Relaxed point defects in CNHf2 (R-3m)

Each is one defect in a periodic cell, named by the atoms that it adds and removes. Nearby atoms may have rearranged, and its site needn't be the most stable one. Unless it was free, the lattice is the bulk crystal's, which may come from another functional.

One Hf vacancy (C15Hf29N15), relaxed in r2SCAN:
59
Lattice="-4.8632 -8.4234 0 4.8632 -6.5515 -5.2973 8.1054 0.9359 5.2973" pbc="T T T"
C 4.864 -6.552 -5.29
Hf 3.216 -11.222 -3.986
Hf 1.592 -14.054 -3.944
Hf 4.855 -8.376 -3.932
Hf 3.289 -5.639 -3.93
N 1.616 -10.292 -2.657
N 3.156 -7.542 -2.718
N 6.578 -7.537 -2.722
N 4.867 -4.577 -2.718
N 3.234 -13.107 -2.646
N -1.622 -10.294 -2.648
N 4.855 -10.282 -2.642
N -0.001 -7.488 -2.643
N 1.639 -4.689 -2.631
Hf 1.605 -12.226 -1.313
Hf 4.856 -12.166 -1.281
Hf -3.233 -9.367 -1.305
Hf 0.015 -9.364 -1.327
Hf 3.272 -9.307 -1.3
Hf 6.433 -9.292 -1.309
Hf -1.618 -6.553 -1.308
Hf 1.699 -6.554 -1.294
Hf 8.033 -6.543 -1.319
Hf 3.293 -3.817 -1.305
Hf 0.008 -3.744 -1.279
C 3.245 -11.233 0.001
C 6.485 -11.232 -0.003
C -1.614 -8.425 -0.006
C 1.631 -8.423 0
C 8.085 -8.412 -0.027
C -0.002 -5.616 0.007
C 6.547 -5.577 0.047
C 9.73 -5.615 -0.005
C 1.623 -2.808 0.002
C 4.881 -2.821 -0.012
C 4.859 -8.494 0.05
C 3.183 -5.584 0.057
Hf 6.443 -7.466 1.246
Hf 4.875 -4.727 1.25
Hf 4.881 -10.315 1.326
Hf 8.09 -10.277 1.284
Hf 0.004 -7.49 1.305
Hf 3.277 -7.473 1.264
Hf 9.703 -7.482 1.284
Hf 1.609 -4.662 1.33
Hf 8.133 -4.685 1.325
Hf 3.258 -1.89 1.283
Hf 6.509 -1.884 1.292
N 4.869 -6.551 2.64
N 3.246 -3.744 2.646
N 4.874 -0.94 2.64
N 3.241 -9.364 2.66
N 1.616 -6.551 2.656
N 6.491 -3.744 2.659
Hf 3.231 -5.609 3.993
Hf 4.85 -2.803 3.972
Hf 6.483 0.005 4.001
C 4.866 -4.68 5.29
C 6.483 -1.871 5.292
